Relaxed structures from a DFT study of the etch step HBr(g) → Br (on 3 Y) + H (on 1 O) (HBr splitting its H-Br bond, starting over Y and O) on fluorinated bixbyite Y2O3(111), with 3.1 bridging F per nm²

They can include metastable forms, forms that only their symmetry keeps from distorting, and reference structures, such as a clean host or a free molecule. Many lattices were held, and may come from another functional. Learned potentials proposed many of the starting structures, and made any amorphous part.

A slab (1 Br, 12 F, 1 H, 66 O and 48 Y atoms), relaxed in r2SCAN+rVV10 with the first 43 atoms held:
128
Lattice="14.9658 0 0 -7.4829 12.9608 0 0 0 25" pbc="T T F"
F 4.047 0.017 6.001
F 12.923 3.493 6
F 5.474 9.456 6.006
F 0.049 6.609 6.212
F -1.782 9.61 6.212
F 1.732 9.696 6.212
O 3.622 6.319 6.573
O -3.82 6.661 6.574
O 0.197 12.935 6.573
O 10.936 0.109 6.799
O 9.258 3.16 6.781
O 2.113 3.43 6.799
O 5.593 3.358 6.781
O 7.597 6.435 6.781
O 9.4 9.412 6.8
Y -1.973 5.538 7.064
Y 3.67 8.479 7.064
Y -1.698 11.896 7.064
Y 3.773 2.04 7.223
Y 7.346 2.067 7.154
Y 11.31 2.242 7.223
Y 9.499 5.325 7.154
Y 5.602 5.561 7.154
Y 7.366 8.671 7.223
Y 0 8.637 7.348
Y 1.765 5.469 7.401
Y -3.626 8.694 7.401
Y 1.86 11.75 7.402
Y 0.272 2.369 7.498
Y -5.563 11.536 7.499
Y 5.291 12.004 7.497
O 1.866 0.789 7.745
O 13.347 1.215 7.743
O 7.237 10.947 7.746
O 5.519 0.789 8.097
O 11.52 4.381 8.097
O -0.263 4.499 8.07
O 5.409 7.783 8.095
O 3.713 10.479 8.072
O -3.451 10.934 8.072
O -1.658 7.551 8.281
O 1.77 7.746 8.28
O -0.112 10.617 8.281
O 7.583 2.325 9.293
O 5.709 5.227 9.294
O 9.161 5.403 9.293
O 11.046 1.949 9.457
O 3.653 2.413 9.46
O 7.752 8.592 9.461
O 2.039 5.135 9.616
O -4.047 8.629 9.619
O 1.997 12.15 9.623
O 0.257 2.142 9.732
O -5.737 11.663 9.735
O 5.485 12.1 9.732
Y 2.113 0.931 10.082
Y 13.101 1.364 10.101
Y 7.226 10.661 10.108
Y 5.642 1.347 10.181
Y 10.995 4.213 10.188
Y 5.819 7.412 10.188
Y 0.01 4.341 10.33
Y 7.487 4.327 10.349
Y -3.714 10.771 10.322
Y 3.708 10.789 10.339
Y 9.157 1.241 10.427
Y 3.979 4.421 10.45
Y 9.32 7.306 10.448
Y 1.88 7.261 10.51
Y -2.127 7.677 10.495
Y 0.237 10.949 10.516
O -0.251 6.498 10.894
O 1.945 9.489 10.911
O -1.723 9.903 10.911
O 4.043 0.008 11.012
O 12.95 3.484 11.002
O 5.467 9.467 11.011
O 7.205 0.096 11.188
O 11.274 6.203 11.157
O 3.954 6.655 11.157
O 5.806 3.22 11.375
O 9.281 3.406 11.376
O 7.378 6.337 11.374
O 13.199 0.88 12.334
O 1.667 1.062 12.343
O 7.616 10.989 12.337
O 9.598 0.869 12.511
O 3.466 4.208 12.537
O 9.431 7.871 12.531
O 0.295 4.178 12.577
O -3.938 10.673 12.601
O 3.695 11.106 12.587
O 1.685 7.334 12.767
O -1.95 7.814 12.754
O 0.217 10.769 12.802
Y -3.967 12.915 13.147
Y -1.739 3.191 13.212
Y -0.279 6.351 13.183
Y 2.094 9.504 13.19
Y 5.581 9.847 13.222
Y -1.847 9.92 13.19
Y 7.461 12.953 13.273
Y 7.745 0.011 13.372
Y 3.662 6.365 13.405
Y -3.792 6.599 13.4
Y 9.385 3.096 13.53
Y 5.472 3.304 13.52
Y 7.613 6.587 13.527
Y 11.328 0.163 13.568
Y 1.976 3.108 13.584
Y 9.18 9.711 13.562
O -2.116 5.222 13.797
O 4.005 8.511 13.805
O 7.385 2.184 13.897
O 9.362 5.287 13.889
O 5.724 5.46 13.883
O 3.838 1.909 14.066
O 11.37 2.333 14.054
O 7.277 8.694 14.071
O -1.92 12.2 14.125
F -0.04 2.026 14.408
F 5.744 11.901 14.417
F -5.701 11.996 14.414
F -4.028 8.626 14.609
F 2.154 5.087 14.678
F 2.012 12.324 14.693
H -1.996 12.464 15.051
Br -0.021 8.635 15.276
